Relaxed crystal structures

Pb (Fm-3m), relaxed in PBE:
{"group": "Fm-3m", "cell": {"a": 5.041}, "sites": [["Pb", "4a", 0, 0, 0]]}

BaPb (Cmcm), relaxed in PBE:
{"group": "Cmcm", "cell": {"a": 5.393, "b": 12.885, "c": 4.89}, "sites": [["Ba", "4c", 0, 0.1325, 0.25], ["Pb", "4c", 0, 0.4215, 0.25]]}

CsRh3Pb5 (P6/mmm), relaxed in PBE:
{"group": "P6/mmm", "cell": {"a": 5.71, "c": 9.923}, "sites": [["Cs", "1a", 0, 0, 0], ["Rh", "3g", 0.5, 0, 0.5], ["Pb", "1b", 0, 0, 0.5], ["Pb", "4h", "1/3", "2/3", 0.269]]}

Cs2Rh3Pb5 (R-3m), relaxed in PBE:
{"group": "R-3m", "cell": {"a": 5.746, "c": 42.055}, "sites": [["Cs", "6c", 0, 0, 0.1085], ["Rh", "9e", 0.5, 0, 0], ["Pb", "3a", 0, 0, 0], ["Pb", "6c", 0, 0, 0.3875], ["Pb", "6c", 0, 0, 0.2792]]}

PtPb (P63/mmc), relaxed in PBE:
{"group": "P6_3/mmc", "cell": {"a": 4.383, "c": 5.557}, "sites": [["Pt", "2a", 0, 0, 0], ["Pb", "2c", "1/3", "2/3", 0.25]]}

Cs2Pt3Pb5 (R-3m), relaxed in PBE:
{"group": "R-3m", "cell": {"a": 5.864, "c": 41.503}, "sites": [["Cs", "6c", 0, 0, 0.11], ["Pt", "9e", 0.5, 0, 0], ["Pb", "3a", 0, 0, 0], ["Pb", "6c", 0, 0, 0.3905], ["Pb", "6c", 0, 0, 0.2762]]}

PtPb (P6/mmm), relaxed in PBE:
{"group": "P6/mmm", "cell": {"a": 5.727, "c": 5.13}, "sites": [["Pt", "3f", 0.5, 0, 0], ["Pb", "1a", 0, 0, 0], ["Pb", "2d", "1/3", "2/3", 0.5]]}

PtPb4 (P4/nbm), relaxed in PBE:
{"group": "P4/nbm", "origin": 1, "cell": {"a": 6.829, "c": 6.107}, "sites": [["Pt", "2a", 0, 0, 0], ["Pb", "8m", 0.1734, 0.6734, 0.2503]]}

CsPtPb4 (P4/nbm), relaxed in PBE:
{"group": "P4/nbm", "origin": 1, "cell": {"a": 7.036, "c": 8.937}, "sites": [["Pt", "2a", 0, 0, 0], ["Cs", "2b", 0, 0, 0.5], ["Pb", "8m", 0.1632, 0.6632, 0.1513]]}

CsRhPb4 (P4/nbm), relaxed in PBE:
{"group": "P4/nbm", "origin": 1, "cell": {"a": 6.921, "c": 8.929}, "sites": [["Rh", "2a", 0, 0, 0], ["Cs", "2b", 0, 0, 0.5], ["Pb", "8m", 0.1676, 0.6676, 0.1511]]}
